Relaxed structures from a DFT study of interstitial H near the interface of orthorhombic Hf0.5Zr0.5O2(100) on amorphous SiO2

They can include metastable forms and reference structures, such as a clean host or a free molecule. Learned potentials proposed many of the starting structures, and made any amorphous part.

A periodic cell (HHf25O174Si37Zr25, charge +1), relaxed in r2SCAN:
262
Lattice="11.3069 0 0 0.0483 11.343 0 0 0 25.8547" pbc="T T T"
O 0.665 1.196 -0.001
O 9.721 7.985 0.03
O 2.921 5.997 0.129
O 5.048 7.557 0.122
O 11.264 10.244 0.118
O 6.751 1.037 0.186
O 7.328 8.84 0.19
O 9.336 1.881 0.291
O 0.404 6.812 0.27
O 4.844 4.052 0.404
O 2.54 10.849 0.46
Hf 3.61 9.059 0.81
Zr 9.116 4.139 0.947
Hf 1.105 5.005 0.943
Zr 2.446 1.931 0.97
Zr 4.669 5.782 1.296
Zr 11.293 8.568 1.264
Zr 6.821 10.643 1.286
Hf 5.936 2.758 1.369
Hf 8.229 7.39 1.382
Hf 10.474 0.608 1.46
O 8.79 10.771 1.75
O 4.247 1.595 1.83
O 10.928 3.72 1.833
O 6.612 6.174 1.834
O 1.91 8.492 1.832
H 2.736 10.929 2.225
O 7.699 3.348 2.439
O 2.026 3.456 2.443
O 5.271 10.182 2.435
O 0.959 1.091 2.519
O 3.187 5.621 2.648
O 8.905 5.624 2.575
O 4.208 7.916 2.554
O 9.853 7.947 2.584
O 11.002 10.246 2.734
O 6.514 1.077 2.754
O 0.683 6.232 2.901
O 7.427 8.748 2.884
O 5.28 4.07 2.985
O 9.806 1.643 3.12
O 2.951 10.806 3.168
Zr 0.261 2.894 3.628
Zr 2.445 7.388 3.596
Zr 4.713 0.619 3.703
Zr 7.06 5.145 3.661
Zr 9.216 9.718 3.737
Hf 5.618 8.647 3.941
Hf 7.979 1.86 4.035
Hf 3.426 4.127 4.036
Hf 10.297 6.334 4.028
Hf 1.105 10.948 4.114
O 5.816 6.581 4.439
O 3.506 2.04 4.484
O 10.329 4.269 4.514
O 1.212 8.817 4.494
O 8.071 11.144 4.53
O 5.033 10.386 5.048
O 0.45 1.35 5.097
O 7.286 3.589 5.068
O 2.74 5.865 5.112
O 9.555 8.122 5.064
O 1.679 3.594 5.233
O 8.464 5.86 5.216
O 3.919 8.135 5.207
O 6.155 1.331 5.323
O 10.683 10.419 5.311
O 6.963 8.855 5.632
O 4.686 4.303 5.713
O 0.163 6.54 5.727
O 2.427 11.117 5.742
O 9.142 2.046 5.783
Zr 2.302 1.849 6.322
Zr 9.102 4.122 6.323
Zr 4.565 6.397 6.277
Zr 0.064 8.642 6.301
Zr 6.847 10.921 6.314
Hf 8.105 7.46 6.597
Hf 3.632 9.72 6.627
Hf 10.34 0.683 6.68
Hf 5.85 2.924 6.684
Hf 1.361 5.17 6.672
O 6.421 6.258 7.094
O 1.923 8.577 7.121
O 4.133 1.769 7.193
O 10.947 3.998 7.172
O 8.666 10.863 7.186
O 0.828 1.161 7.639
O 9.878 7.979 7.649
O 7.62 3.467 7.732
O 3.147 5.693 7.692
O 5.396 10.267 7.668
O 8.773 5.723 7.845
O 4.278 8.015 7.839
O 1.992 3.429 7.947
O 11.024 10.247 7.851
O 6.523 1.195 7.977
O 0.748 6.297 8.347
O 7.496 8.594 8.308
O 9.758 1.785 8.444
O 5.231 3.979 8.426
O 3.057 10.839 8.383
Zr 6.938 5.256 8.931
Zr 2.509 7.463 8.895
Zr 9.204 9.764 8.915
Zr 4.745 0.673 8.988
Zr 0.183 2.921 8.986
Hf 10.206 6.452 9.197
Hf 1.21 10.859 9.171
Hf 5.692 8.737 9.301
Hf 7.919 1.963 9.377
Hf 3.421 4.072 9.374
O 1.199 8.795 9.646
O 5.681 6.641 9.676
O 10.299 4.387 9.83
O 3.514 1.998 9.996
O 8.264 11.308 9.967
O 0.609 1.245 10.143
O 9.605 8.184 10.241
O 2.719 5.857 10.268
O 5.145 10.493 10.272
O 7.293 3.739 10.424
O 8.404 6.012 10.409
O 10.702 10.411 10.383
O 3.889 8.238 10.535
O 6.176 1.489 10.638
O 1.595 3.578 10.645
O 7.031 8.981 10.926
O 11.306 6.575 11.031
O 4.657 4.331 11.061
O 2.243 10.864 11.133
O 9.153 2.235 11.163
Zr 2.173 1.58 11.546
Zr 9.036 4.313 11.518
Zr 4.446 6.441 11.466
Zr 0.147 8.698 11.466
Hf 10.011 0.447 11.696
Zr 6.751 10.989 11.697
Hf 1.225 5.299 11.883
Hf 8.244 7.598 11.851
Hf 5.899 3.077 12.137
O 6.384 6.424 12.157
O 1.85 8.249 12.284
Hf 3.363 9.549 12.326
O 10.861 4.019 12.541
O 0.272 1.51 12.64
O 8.477 11.132 12.602
O 3.011 5.827 12.857
O 9.9 8.221 12.895
O 3.482 0.989 12.971
O 8.778 5.849 13.005
O 10.996 10.362 12.966
O 5.189 10.405 13.104
O 6.094 1.294 13.152
O 7.445 3.851 13.241
O 4.616 7.789 13.186
O 1.889 3.296 13.294
Si 0.273 2.899 13.447
O 7.292 8.343 13.527
O 4.523 3.434 13.589
Si 6.109 7.29 13.576
Si 4.807 0.518 13.8
O 0.801 5.879 13.803
Si 10.358 9.308 14.04
Si 7.813 5.194 14.162
O 2.713 9.887 14.181
Si 3.159 3.518 14.413
Si 2.285 6.138 14.352
O 6.493 6.075 14.624
O 0.331 8.729 14.822
O 11.025 2.682 14.898
O 2.888 4.895 15.204
O 2.566 7.461 15.204
Si 1.898 8.942 15.194
O 9.23 9.624 15.152
O 4.763 0.668 15.423
O 2.855 2.343 15.489
O 8.702 4.992 15.487
O 0.382 0.274 16
Si 11.063 1.741 16.216
Si 4.098 1.822 16.383
O 9.564 7.353 16.431
O 5.05 3.145 16.535
O 9.513 1.534 16.624
Si 9.252 8.939 16.639
Si 9.438 5.769 16.719
O 1.823 9.544 16.712
O 10.824 4.991 17.042
Si 0.587 10.482 17.176
O 0.551 2.601 17.327
O 7.498 3.057 17.31
O 7.824 9.12 17.432
O 10.49 9.669 17.415
Si 6.04 3.574 17.742
O 3.68 1.378 17.889
Si 8.694 2.152 17.87
Si 11.09 3.79 18.115
O 6.104 5.154 18.119
O 8.652 5.58 18.099
O 0.923 11.29 18.542
O 8.059 0.938 18.714
O 9.732 3.09 18.701
Si 7.105 8.891 18.896
O 5.561 2.75 19.048
Si 7.346 5.791 18.986
O 5.489 9.059 19.161
O 0.686 4.298 19.325
O 7.316 7.355 19.317
Si 4.266 1.834 19.351
O 1.303 6.874 19.669
O 7.826 9.924 19.91
Si 8.464 0.036 19.987
Si 0.332 10.906 20
O 0.533 9.322 20.103
O 10.093 11.25 20.063
O 4.742 0.528 20.152
O 3.295 2.636 20.393
O 7.483 4.986 20.374
Si 1.17 5.411 20.353
O 3.097 8.725 20.37
Si 1.574 8.204 20.558
Si 4.704 8.777 20.573
O 2.626 5.073 20.94
O 0.989 0.35 21.207
O 5.085 4.339 21.216
O 8.014 0.814 21.305
O 5.201 7.408 21.293
Si 3.573 3.881 21.427
O 0.16 5.509 21.625
Si 4.711 0.132 21.725
Si 6.61 4.559 21.658
O 5.071 9.901 21.689
O 1.158 7.884 22.102
O 7.233 3.202 22.247
O 3.29 0.404 22.39
Si 7.26 1.611 22.447
Si 1.718 0.599 22.607
O 5.772 1 22.583
O 6.575 5.738 22.774
Si 0.477 6.578 22.802
Si 5.517 6.962 22.816
O 3.378 3.634 23.027
O 1.395 2.081 23.185
O 4.151 6.562 23.579
O 10.444 6.784 23.675
O 6.224 8.174 23.662
O 8.111 1.377 23.811
O 1.635 6.076 23.81
O 1.319 10.878 23.765
Si 2.508 2.832 24.131
Si 2.873 6.809 24.555
O 3.313 1.734 24.997
O 2.727 8.37 24.994
Si 5.976 8.624 25.168
Si 7.946 1.879 25.307
Si 10.224 6.461 25.26
Si 1.22 11.069 25.347
O 1.874 3.599 25.481
O 10.706 4.821 25.538
O 5.245 10.019 25.583
O 7.441 3.383 25.665
O 8.656 5.91 25.791

A periodic cell (HHf25O174Si37Zr25, net moment 1 μB), relaxed in r2SCAN:
262
Lattice="11.3069 0 0 0.0483 11.343 0 0 0 25.8547" pbc="T T T"
O 2.92 5.968 0.097
O 5.042 7.525 0.116
O 9.726 7.957 0.089
O 6.746 1 0.207
O 0.429 6.81 0.249
O 7.335 8.792 0.202
O 11.277 10.199 0.152
O 9.333 1.852 0.267
O 4.822 4.011 0.376
O 2.553 10.834 0.47
Hf 3.632 9.046 0.823
Zr 9.124 4.119 0.911
Zr 2.426 1.913 0.978
Hf 1.109 5.009 0.959
Zr 4.644 5.733 1.285
Zr 11.282 8.52 1.314
Zr 6.813 10.582 1.305
Hf 5.924 2.742 1.371
Hf 8.202 7.32 1.443
Hf 10.463 0.598 1.463
O 4.227 1.585 1.834
O 10.959 3.667 1.796
O 6.596 6.112 1.766
O 1.924 8.496 1.834
O 8.791 10.785 1.755
H 2.726 10.899 2.237
O 7.679 3.327 2.436
O 5.195 10.169 2.397
O 0.948 1.076 2.52
O 2.028 3.43 2.458
O 9.012 5.525 2.488
O 3.116 5.612 2.612
O 4.213 7.877 2.555
O 9.813 7.954 2.634
O 10.989 10.24 2.748
O 6.495 1.051 2.769
O 7.379 8.868 2.848
O 5.229 4.086 2.947
O 0.641 6.277 2.882
O 9.792 1.641 3.123
O 2.928 10.805 3.187
Zr 0.24 2.89 3.62
Zr 7.084 5.189 3.618
Zr 2.428 7.385 3.588
Zr 4.691 0.609 3.695
Zr 9.192 9.739 3.732
Hf 5.606 8.63 3.94
Hf 7.954 1.879 4.033
Hf 3.417 4.124 4.019
Hf 10.237 6.345 4.026
Hf 1.086 10.949 4.117
O 3.495 2.038 4.488
O 10.332 4.263 4.518
O 5.761 6.589 4.465
O 1.193 8.818 4.496
O 8.066 11.163 4.553
O 5.031 10.38 5.04
O 0.44 1.35 5.101
O 7.28 3.596 5.094
O 2.727 5.862 5.099
O 9.529 8.141 5.086
O 1.669 3.593 5.239
O 3.88 8.15 5.205
O 6.135 1.335 5.329
O 8.487 5.847 5.252
O 10.67 10.424 5.321
O 6.951 8.854 5.633
O 4.663 4.298 5.718
O 0.151 6.546 5.717
O 2.419 11.121 5.749
O 9.136 2.046 5.785
Zr 2.295 1.854 6.315
Zr 9.09 4.114 6.32
Zr 4.559 6.395 6.25
Zr 0.047 8.639 6.29
Zr 6.837 10.926 6.305
Hf 8.095 7.458 6.592
Hf 3.62 9.72 6.619
Hf 10.33 0.685 6.675
Hf 5.85 2.936 6.668
Hf 1.345 5.172 6.656
O 6.41 6.255 7.103
O 1.907 8.586 7.128
O 4.123 1.775 7.197
O 10.941 4.002 7.181
O 8.652 10.868 7.198
O 0.815 1.163 7.64
O 3.126 5.695 7.689
O 9.865 7.981 7.659
O 5.382 10.272 7.663
O 7.611 3.469 7.751
O 4.265 8.021 7.841
O 8.759 5.725 7.861
O 11.012 10.247 7.855
O 6.515 1.197 7.98
O 1.983 3.429 7.95
O 0.732 6.304 8.345
O 7.484 8.599 8.315
O 5.221 3.987 8.43
O 3.046 10.844 8.389
O 9.748 1.789 8.451
Zr 6.925 5.263 8.926
Zr 2.494 7.464 8.881
Zr 9.194 9.767 8.91
Zr 4.731 0.68 8.975
Zr 0.172 2.925 8.978
Hf 10.192 6.457 9.193
Hf 1.198 10.862 9.163
Hf 5.678 8.744 9.293
Hf 7.906 1.971 9.373
Hf 3.41 4.082 9.359
O 5.668 6.65 9.685
O 1.191 8.797 9.653
O 10.289 4.392 9.837
O 3.506 2.005 9.999
O 8.261 11.315 9.982
O 0.604 1.247 10.141
O 9.592 8.188 10.248
O 2.708 5.863 10.269
O 5.139 10.5 10.267
O 7.278 3.745 10.434
O 8.391 6.018 10.416
O 10.692 10.415 10.385
O 3.875 8.246 10.545
O 6.165 1.496 10.64
O 1.581 3.583 10.646
O 7.014 8.984 10.937
O 11.296 6.581 11.033
O 4.643 4.336 11.064
O 2.236 10.867 11.136
O 9.14 2.242 11.169
Zr 2.162 1.587 11.536
Zr 9.026 4.319 11.515
Zr 4.437 6.446 11.463
Zr 0.134 8.703 11.461
Hf 9.988 0.45 11.691
Zr 6.739 10.995 11.691
Hf 1.215 5.303 11.876
Hf 8.231 7.601 11.85
Hf 5.888 3.083 12.126
O 6.374 6.421 12.164
O 1.832 8.256 12.298
Hf 3.348 9.55 12.319
O 10.849 4.026 12.544
O 0.255 1.513 12.636
O 8.462 11.135 12.611
O 2.997 5.833 12.857
O 9.889 8.223 12.898
O 3.464 0.999 12.975
O 8.768 5.852 13.01
O 10.982 10.369 12.967
O 5.171 10.41 13.1
O 6.078 1.299 13.151
O 7.432 3.851 13.247
O 4.605 7.787 13.194
O 1.877 3.3 13.292
Si 0.262 2.901 13.44
O 7.281 8.34 13.538
O 4.514 3.441 13.593
Si 6.098 7.287 13.58
Si 4.79 0.523 13.793
O 0.787 5.883 13.803
Si 10.345 9.313 14.036
Si 7.8 5.194 14.16
O 2.706 9.892 14.187
Si 2.269 6.143 14.348
Si 3.147 3.524 14.407
O 6.484 6.074 14.632
O 0.315 8.742 14.831
O 11.019 2.688 14.896
O 2.874 4.901 15.202
O 2.546 7.463 15.21
Si 1.885 8.949 15.193
O 9.216 9.623 15.151
O 4.746 0.667 15.419
O 2.841 2.352 15.489
O 8.692 4.988 15.487
O 0.372 0.279 15.998
Si 11.058 1.747 16.21
Si 4.081 1.821 16.377
O 9.555 7.35 16.439
O 5.041 3.137 16.538
O 9.508 1.539 16.621
Si 9.241 8.937 16.635
Si 9.426 5.764 16.717
O 1.808 9.55 16.717
O 10.814 4.992 17.048
Si 0.571 10.488 17.175
O 0.544 2.605 17.326
O 7.487 3.042 17.323
O 7.81 9.113 17.427
O 10.472 9.676 17.413
Si 6.027 3.558 17.749
O 3.659 1.376 17.883
Si 8.69 2.143 17.874
Si 11.081 3.789 18.119
O 6.088 5.139 18.123
O 8.637 5.566 18.095
O 0.892 11.31 18.54
O 8.07 0.921 18.716
O 9.726 3.084 18.706
Si 7.095 8.877 18.89
Si 7.333 5.776 18.985
O 5.547 2.728 19.051
O 5.48 9.043 19.154
Si 4.244 1.819 19.349
O 0.673 4.294 19.333
O 7.31 7.343 19.308
O 1.317 6.86 19.667
O 7.816 9.907 19.905
Si 8.457 0.017 19.995
O 0.548 9.309 20.048
Si 0.326 10.893 20
O 4.707 0.503 20.141
O 10.082 11.217 20.091
O 3.28 2.621 20.395
O 7.47 4.97 20.37
Si 1.163 5.404 20.363
O 3.1 8.712 20.38
Si 1.574 8.197 20.549
Si 4.708 8.763 20.575
O 2.615 5.054 20.949
O 0.981 0.314 21.221
O 5.075 4.313 21.22
O 7.992 0.792 21.306
O 5.214 7.395 21.288
Si 3.56 3.861 21.439
O 0.144 5.525 21.623
Si 4.694 0.116 21.72
Si 6.601 4.538 21.658
O 5.085 9.891 21.682
O 1.123 7.906 22.085
O 7.237 3.185 22.237
O 3.275 0.361 22.392
Si 7.242 1.595 22.45
Si 1.706 0.567 22.628
O 5.744 1.008 22.561
O 6.572 5.717 22.768
Si 0.462 6.597 22.804
Si 5.52 6.947 22.817
O 3.363 3.611 23.032
O 1.386 2.057 23.184
O 4.147 6.55 23.56
O 10.437 6.804 23.684
O 6.234 8.149 23.661
O 8.078 1.345 23.814
O 1.641 6.091 23.777
O 1.31 10.847 23.781
Si 2.493 2.81 24.143
Si 2.874 6.809 24.546
O 3.298 1.708 24.996
O 2.743 8.365 24.987
Si 5.991 8.584 25.176
Si 7.924 1.843 25.318
Si 10.216 6.462 25.271
Si 1.221 11.027 25.371
O 1.86 3.581 25.485
O 10.717 4.827 25.536
O 5.262 9.986 25.572
O 7.419 3.349 25.659
O 8.646 5.897 25.754
O 0.66 1.161 25.851

A periodic cell (HHf25O174Si37Zr25, net moment 1 μB), relaxed in r2SCAN:
262
Lattice="11.3069 0 0 0.0483 11.343 0 0 0 25.8547" pbc="T T T"
O 9.661 7.971 0.025
O 11.147 10.296 0.046
O 2.866 5.943 0.128
O 6.748 0.974 0.195
O 4.927 7.537 0.174
O 9.315 1.847 0.257
O 4.819 3.968 0.342
O 0.33 6.786 0.29
O 7.263 8.771 0.251
O 2.438 10.815 0.323
Hf 3.453 9.098 0.777
Zr 9.113 4.096 0.899
Hf 1.055 4.963 0.915
Zr 2.458 1.871 0.972
Zr 4.66 5.681 1.228
Zr 11.217 8.615 1.194
Zr 6.843 10.585 1.333
Hf 5.949 2.726 1.371
Hf 10.48 0.647 1.464
Hf 8.211 7.316 1.458
O 4.261 1.561 1.821
O 10.949 3.614 1.77
O 6.582 6.134 1.76
O 1.808 8.416 1.799
O 8.816 10.787 1.757
O 7.716 3.344 2.427
O 2.069 3.48 2.415
O 1.001 1.103 2.514
O 9.025 5.53 2.476
O 9.886 7.948 2.601
O 5.354 10.238 2.555
O 3.296 5.686 2.682
O 4.07 8.162 2.666
O 11.027 10.267 2.705
O 6.541 1.115 2.765
O 5.265 4.039 2.931
O 0.701 6.11 2.922
O 7.443 8.821 2.883
O 9.823 1.645 3.139
O 2.988 10.763 3.146
H 3.352 9.872 3.25
Zr 0.286 2.92 3.615
Zr 7.097 5.191 3.611
Zr 2.388 7.348 3.602
Zr 4.751 0.638 3.705
Zr 9.232 9.748 3.721
Hf 7.992 1.896 4.037
Hf 3.451 4.134 4.018
Hf 10.27 6.332 4.007
Hf 5.647 8.646 3.991
Hf 1.137 10.971 4.077
O 5.779 6.598 4.45
O 3.483 2.029 4.464
O 10.336 4.252 4.513
O 1.25 8.854 4.486
O 8.084 11.164 4.544
O 0.47 1.37 5.08
O 7.307 3.611 5.095
O 2.749 5.866 5.121
O 9.562 8.152 5.069
O 5.032 10.405 5.093
O 1.695 3.609 5.23
O 8.518 5.861 5.242
O 6.164 1.35 5.326
O 3.93 8.149 5.272
O 10.712 10.442 5.29
O 4.691 4.297 5.706
O 0.192 6.567 5.695
O 6.976 8.873 5.663
O 9.154 2.051 5.799
O 2.415 11.125 5.769
Zr 2.317 1.858 6.308
Zr 9.111 4.125 6.32
Zr 4.582 6.405 6.265
Zr 0.078 8.661 6.275
Zr 6.86 10.943 6.316
Hf 8.133 7.467 6.591
Hf 3.643 9.735 6.641
Hf 10.362 0.692 6.661
Hf 5.877 2.947 6.673
Hf 1.372 5.184 6.658
O 6.44 6.268 7.1
O 1.923 8.591 7.136
O 4.151 1.779 7.191
O 10.965 4.015 7.174
O 8.684 10.873 7.191
O 0.834 1.181 7.634
O 9.9 7.994 7.65
O 3.153 5.704 7.698
O 5.416 10.281 7.69
O 7.636 3.483 7.753
O 11.039 10.26 7.843
O 2.008 3.439 7.946
O 8.785 5.739 7.859
O 4.282 8.035 7.874
O 6.543 1.209 7.978
O 0.755 6.308 8.345
O 7.517 8.6 8.329
O 5.244 4 8.426
O 3.072 10.861 8.404
O 9.773 1.797 8.45
Zr 6.95 5.277 8.927
Zr 2.513 7.475 8.89
Zr 9.221 9.776 8.906
Zr 4.759 0.69 8.981
Zr 0.195 2.936 8.972
Hf 10.218 6.469 9.194
Hf 1.219 10.873 9.161
Hf 5.704 8.756 9.303
Hf 7.936 1.981 9.373
Hf 3.431 4.095 9.358
O 5.693 6.658 9.69
O 1.211 8.811 9.657
O 10.31 4.402 9.835
O 3.532 2.017 10.001
O 8.285 11.322 9.982
O 0.631 1.259 10.135
O 9.615 8.2 10.248
O 2.729 5.873 10.273
O 5.155 10.512 10.283
O 7.301 3.755 10.432
O 8.415 6.028 10.418
O 10.716 10.427 10.382
O 6.19 1.505 10.639
O 1.604 3.594 10.642
O 3.899 8.256 10.559
O 7.035 8.997 10.949
O 11.321 6.593 11.032
O 4.664 4.345 11.063
O 2.252 10.877 11.139
O 9.162 2.252 11.168
Zr 2.185 1.595 11.533
Zr 9.046 4.329 11.515
Zr 4.459 6.455 11.468
Zr 0.155 8.715 11.464
Hf 10.006 0.458 11.689
Zr 6.758 11.006 11.698
Hf 1.236 5.311 11.873
Hf 8.25 7.609 11.853
Hf 5.907 3.091 12.123
O 6.396 6.429 12.168
O 1.852 8.27 12.302
Hf 3.371 9.563 12.319
O 10.87 4.033 12.54
O 0.277 1.52 12.63
O 8.481 11.15 12.616
O 3.016 5.842 12.856
O 9.907 8.229 12.898
O 3.483 1.005 12.976
O 8.788 5.857 13.016
O 10.993 10.377 12.969
O 5.193 10.419 13.111
O 6.095 1.31 13.152
O 7.45 3.857 13.243
O 4.626 7.793 13.201
O 1.897 3.308 13.288
Si 0.282 2.908 13.434
O 7.304 8.343 13.545
O 4.534 3.449 13.592
Si 6.119 7.294 13.585
Si 4.809 0.534 13.799
O 0.805 5.891 13.8
Si 10.356 9.319 14.037
Si 7.816 5.197 14.162
O 2.723 9.901 14.188
Si 2.287 6.151 14.346
Si 3.165 3.534 14.404
O 6.5 6.077 14.635
O 0.328 8.748 14.83
O 11.038 2.692 14.889
O 2.892 4.909 15.2
O 2.562 7.471 15.209
Si 1.9 8.955 15.189
O 9.223 9.621 15.153
O 4.765 0.685 15.425
O 2.857 2.364 15.486
O 8.697 4.981 15.494
O 0.362 0.272 15.983
Si 11.064 1.747 16.199
Si 4.094 1.836 16.381
O 9.55 7.343 16.437
O 9.511 1.555 16.603
O 5.051 3.155 16.553
Si 9.237 8.929 16.634
Si 9.428 5.758 16.724
O 1.815 9.553 16.713
O 10.818 4.986 17.046
Si 0.565 10.479 17.159
O 0.553 2.597 17.319
O 7.498 3.057 17.329
O 7.809 9.107 17.432
O 10.474 9.659 17.412
Si 6.04 3.565 17.765
O 3.661 1.393 17.884
Si 8.7 2.148 17.865
Si 11.095 3.783 18.114
O 8.649 5.566 18.111
O 6.103 5.142 18.157
O 0.878 11.299 18.521
O 8.076 0.917 18.691
O 9.742 3.076 18.705
Si 7.092 8.877 18.897
Si 7.353 5.781 19.01
O 5.564 2.72 19.06
O 5.475 9.021 19.168
O 0.696 4.298 19.318
O 7.329 7.349 19.329
Si 4.249 1.825 19.352
O 1.303 6.874 19.682
O 7.795 9.923 19.906
Si 8.445 0.029 19.985
Si 0.318 10.919 19.989
O 4.689 0.498 20.136
O 0.562 9.344 20.123
O 10.068 11.212 20.09
O 3.299 2.639 20.402
O 7.493 4.994 20.408
Si 1.157 5.407 20.362
O 3.099 8.706 20.403
Si 1.572 8.2 20.582
Si 4.706 8.757 20.595
O 2.6 5.06 20.974
O 0.977 0.434 21.141
O 5.078 4.364 21.196
O 7.967 0.83 21.277
O 5.199 7.397 21.331
Si 3.576 3.881 21.443
O 0.12 5.509 21.609
Si 4.675 0.116 21.716
Si 6.595 4.566 21.678
O 5.088 9.896 21.688
O 1.132 7.868 22.113
O 7.205 3.201 22.258
O 3.244 0.337 22.378
Si 7.218 1.607 22.44
Si 1.681 0.628 22.565
O 5.72 1.018 22.554
O 6.55 5.729 22.808
Si 0.438 6.561 22.806
Si 5.482 6.947 22.863
O 3.424 3.613 23.04
O 1.412 2.117 23.144
O 4.108 6.516 23.593
O 10.409 6.782 23.673
O 6.147 8.155 23.734
O 1.177 10.922 23.681
O 8.066 1.336 23.793
O 1.593 6.027 23.799
Si 2.526 2.814 24.135
Si 2.821 6.762 24.563
O 3.3 1.679 24.974
O 2.638 8.325 24.965
Si 7.914 1.826 25.3
Si 10.173 6.444 25.26
Si 5.901 8.585 25.254
Si 1.112 11.102 25.271
O 1.885 3.564 25.474
O 10.687 4.79 25.492
O 7.409 3.332 25.646
O 5.185 9.99 25.663
O 0.631 1.228 25.834
O 8.627 5.879 25.763
